Relaxed crystal structures

CeIr2Zn2 (I4/mmm), relaxed in r2SCAN:
{"group": "I4/mmm", "cell": {"a": 4.07, "c": 11.139}, "sites": [["Ce", "2a", 0, 0, 0], ["Zn", "4d", 0, 0.5, 0.25], ["Ir", "4e", 0, 0, 0.388]]}

CeIr2B2 (I4/mmm), relaxed in LDA:
{"group": "I4/mmm", "cell": {"a": 3.812, "c": 9.58}, "sites": [["Ce", "2a", 0, 0, 0], ["Ir", "4d", 0, 0.5, 0.25], ["B", "4e", 0, 0, 0.3544]]}

Ir3Be2 (I4/mmm), relaxed in r2SCAN:
{"group": "I4/mmm", "cell": {"a": 2.837, "c": 14.698}, "sites": [["Ir", "2a", 0, 0, 0], ["Be", "4d", 0, 0.5, 0.25], ["Ir", "4e", 0, 0, 0.3732]]}

TiIr2Be2 (I4/mmm), relaxed in r2SCAN:
{"group": "I4/mmm", "cell": {"a": 3.056, "c": 13.26}, "sites": [["Ti", "2a", 0, 0, 0], ["Be", "4d", 0, 0.5, 0.25], ["Ir", "4e", 0, 0, 0.3868]]}

Ir3B2 (I4/mmm), relaxed in LDA:
{"group": "I4/mmm", "cell": {"a": 2.781, "c": 14.214}, "sites": [["Ir", "2a", 0, 0, 0], ["B", "4d", 0, 0.5, 0.25], ["Ir", "4e", 0, 0, 0.3627]]}

OsIr2B2 (I4/mmm), relaxed in LDA:
{"group": "I4/mmm", "cell": {"a": 2.762, "c": 14.281}, "sites": [["Os", "2a", 0, 0, 0], ["B", "4d", 0, 0.5, 0.25], ["Ir", "4e", 0, 0, 0.3644]]}

ReIr2B2 (I4/mmm), relaxed in LDA:
{"group": "I4/mmm", "cell": {"a": 2.752, "c": 14.48}, "sites": [["Re", "2a", 0, 0, 0], ["B", "4d", 0, 0.5, 0.25], ["Ir", "4e", 0, 0, 0.3638]]}

Os2IrB2 (I4/mmm), relaxed in LDA:
{"group": "I4/mmm", "cell": {"a": 2.768, "c": 14.17}, "sites": [["Ir", "2a", 0, 0, 0], ["B", "4d", 0, 0.5, 0.25], ["Os", "4e", 0, 0, 0.3664]]}

OsIr2B2 (I4/mmm), relaxed in r2SCAN:
{"group": "I4/mmm", "cell": {"a": 2.788, "c": 14.408}, "sites": [["Os", "2a", 0, 0, 0], ["B", "4d", 0, 0.5, 0.25], ["Ir", "4e", 0, 0, 0.3636]]}
